Relaxed surfaces of Zr2GeTe (P63/mmc)

Miller indices refer to the conventional cell with roughly a = 3.9 Å, c = 13.8 Å. A slab's termination, or an adsorbate's site, needn't be the most stable one. Unless it was free, the lattice is the bulk crystal's, which may come from another functional.

A (10-13) slab (8 Ge, 8 Te and 16 Zr atoms), relaxed in r2SCAN with the first 14 atoms held:
32
Lattice="3.9536 0 0 1.9768 16.8933 0 0 0 24.9157" pbc="T T F"
Te 3.954 11.922 10.394
Zr 3.954 0.888 10.569
Ge 3.954 15.972 10.62
Zr 1.977 14.162 10.671
Te 1.977 3.128 10.847
Zr 3.954 8.988 11.022
Ge 3.954 6.484 11.979
Zr 3.954 3.98 12.937
Te 1.977 9.84 13.112
Ge 1.977 13.89 13.338
Zr 3.954 15.7 13.287
Zr 3.954 12.08 13.39
Te 3.954 1.046 13.565
Zr 1.977 6.906 13.74
Te 1.977 13.939 7.605
Ge 3.954 1.096 7.694
Zr 3.954 8.36 7.667
Te 3.954 5.249 7.912
Zr 3.954 16.124 8.031
Zr 1.977 2.866 8.065
Zr 1.977 10.966 8.403
Ge 1.977 8.505 9.335
Zr 1.977 6.012 10.172
Ge 1.977 4.365 14.662
Zr 1.977 1.866 15.77
Zr 1.977 10.131 15.881
Zr 1.977 13.703 15.923
Te 3.954 7.82 15.987
Zr 3.954 4.868 16.279
Ge 3.954 11.871 16.268
Te 3.954 15.825 16.353
Ge 3.954 2.55 17.409

A (11-26) slab (14 Ge, 14 Te and 28 Zr atoms), relaxed in r2SCAN:
56
Lattice="6.8478 0 0 0 17.904 0 0 0 25.3656" pbc="T T F"
Ge 6.682 4.876 7.536
Te 5.623 8.93 8.086
Te 4.591 17.722 8.109
Zr 5.574 2.586 8.292
Zr 4.727 11.711 8.371
Zr 4.65 6.008 8.647
Ge 0.293 12.693 8.576
Ge 3.307 3.711 8.813
Zr 5.659 14.868 8.799
Zr 2.437 1.286 9.639
Te 2.224 7.571 9.565
Zr 0.956 10.293 9.578
Te 1.194 16.469 9.579
Zr 1.102 4.775 9.868
Zr 2.303 13.716 9.994
Ge 0.101 2.372 10.52
Ge 3.321 11.325 10.54
Zr 5.727 0.025 10.908
Zr 4.528 8.987 10.884
Zr 5.76 12.479 11.173
Te 5.713 6.219 11.254
Te 4.567 15.189 11.344
Zr 4.575 3.431 11.369
Ge 3.488 1.069 12.026
Ge 6.773 10.054 11.983
Zr 1.212 7.701 12.407
Zr 2.199 16.663 12.406
Te 2.301 4.916 12.683
Te 1.122 13.868 12.683
Zr 1.212 2.131 12.959
Zr 2.199 11.072 12.96
Ge 3.488 8.763 13.339
Ge 6.773 17.682 13.383
Zr 4.575 6.401 13.996
Te 4.567 12.547 14.022
Te 5.713 3.613 14.112
Zr 5.76 15.256 14.193
Zr 4.528 0.845 14.482
Zr 5.727 9.807 14.458
Ge 0.101 7.459 14.845
Ge 3.321 16.41 14.826
Zr 2.303 14.02 15.372
Zr 1.102 5.057 15.498
Zr 2.437 8.545 15.726
Te 2.224 2.261 15.801
Te 1.194 11.267 15.786
Zr 0.956 17.443 15.788
Ge 3.307 6.121 16.553
Zr 5.659 12.868 16.567
Zr 4.65 3.824 16.719
Ge 0.293 15.043 16.789
Zr 4.727 16.025 16.995
Zr 5.574 7.246 17.073
Te 5.623 0.902 17.279
Te 4.591 10.014 17.257
Ge 6.682 4.956 17.83

A (10-14) slab (10 Ge, 10 Te and 20 Zr atoms), relaxed in r2SCAN:
40
Lattice="3.9536 0 0 0 19.1689 0 0 0 26.1794" pbc="T T F"
Te 0 0.58 7.405
Ge 0 4.59 8.052
Ge 0 14.144 8.08
Zr 0 16.741 8.068
Zr 1.977 2.702 8.153
Zr 1.977 6.254 8.741
Te 0 8.627 8.899
Zr 0 11.641 9.024
Zr 1.977 14.453 9.992
Te 1.977 17.408 9.966
Zr 0 0.473 10.401
Ge 1.977 2.235 10.713
Ge 1.977 11.831 10.696
Zr 0 4.065 10.871
Zr 1.977 9.202 11.22
Te 1.977 6.209 11.546
Te 0 14.99 12.281
Zr 0 12.004 12.462
Zr 1.977 17.149 12.917
Ge 0 9.384 13.09
Ge 0 18.968 13.09
Zr 1.977 1.618 13.262
Zr 0 6.764 13.718
Te 0 3.777 13.898
Te 1.977 12.559 14.633
Zr 1.977 9.566 14.959
Zr 0 14.703 15.309
Ge 1.977 6.936 15.484
Ge 1.977 16.533 15.467
Zr 0 18.294 15.778
Te 1.977 1.36 16.213
Zr 1.977 4.314 16.187
Zr 0 7.126 17.155
Te 0 10.14 17.28
Zr 1.977 12.514 17.438
Zr 1.977 16.065 18.026
Zr 0 2.027 18.111
Ge 0 4.623 18.099
Ge 0 14.178 18.127
Te 0 18.188 18.774

A (11-28) slab (18 Ge, 18 Te and 36 Zr atoms), relaxed in r2SCAN:
72
Lattice="6.8478 0 0 0 20.7357 0 0 0 25.6414" pbc="T T F"
Ge 6.783 1.282 7.546
Te 2.127 6.477 7.523
Ge 0.065 11.65 7.546
Te 4.721 16.845 7.523
Zr 0.922 3.65 7.903
Zr 5.926 14.018 7.903
Zr 1.223 9.25 8.071
Zr 5.625 19.617 8.071
Ge 3.507 10.224 8.738
Ge 3.341 20.592 8.738
Te 5.499 5 8.832
Te 1.349 15.368 8.832
Zr 4.68 2.129 9.046
Zr 2.168 12.497 9.046
Zr 4.301 7.725 9.217
Zr 2.546 18.092 9.217
Zr 1.17 0.75 10.009
Zr 5.677 11.118 10.009
Ge 6.683 8.621 10.192
Ge 0.164 18.989 10.192
Te 2.327 3.452 10.299
Te 4.521 13.82 10.299
Zr 1.039 6.241 10.351
Zr 5.809 16.609 10.351
Zr 2.18 9.603 11.221
Zr 4.668 19.971 11.221
Ge 3.303 7.14 11.559
Ge 3.545 17.507 11.559
Te 5.775 1.984 11.659
Zr 4.601 4.766 11.713
Te 1.073 12.351 11.659
Zr 2.247 15.133 11.713
Zr 5.629 8.08 12.55
Zr 1.219 18.447 12.55
Te 2.368 0.476 12.821
Ge 0 5.659 12.821
Te 4.48 10.843 12.821
Ge 0 16.027 12.821
Zr 1.219 3.239 13.091
Zr 5.629 13.607 13.091
Zr 2.247 6.553 13.928
Zr 4.601 16.921 13.928
Te 1.073 9.335 13.982
Te 5.775 19.703 13.982
Ge 3.545 4.179 14.082
Ge 3.303 14.547 14.082
Zr 4.668 1.716 14.42
Zr 2.18 12.084 14.42
Zr 5.809 5.078 15.29
Te 4.521 7.867 15.343
Zr 1.039 15.445 15.29
Te 2.327 18.235 15.343
Ge 0.164 2.698 15.45
Ge 6.683 13.066 15.45
Zr 1.17 0.201 15.632
Zr 5.677 10.569 15.632
Zr 2.546 3.594 16.424
Zr 4.301 13.962 16.424
Zr 2.168 9.19 16.595
Zr 4.68 19.558 16.595
Te 1.349 6.318 16.81
Te 5.499 16.686 16.81
Ge 3.341 1.095 16.903
Ge 3.507 11.462 16.903
Zr 5.625 2.069 17.57
Zr 1.223 12.437 17.57
Zr 5.926 7.669 17.739
Zr 0.922 18.037 17.739
Te 4.721 4.842 18.119
Ge 0.065 10.037 18.095
Te 2.127 15.21 18.119
Ge 6.783 20.405 18.095
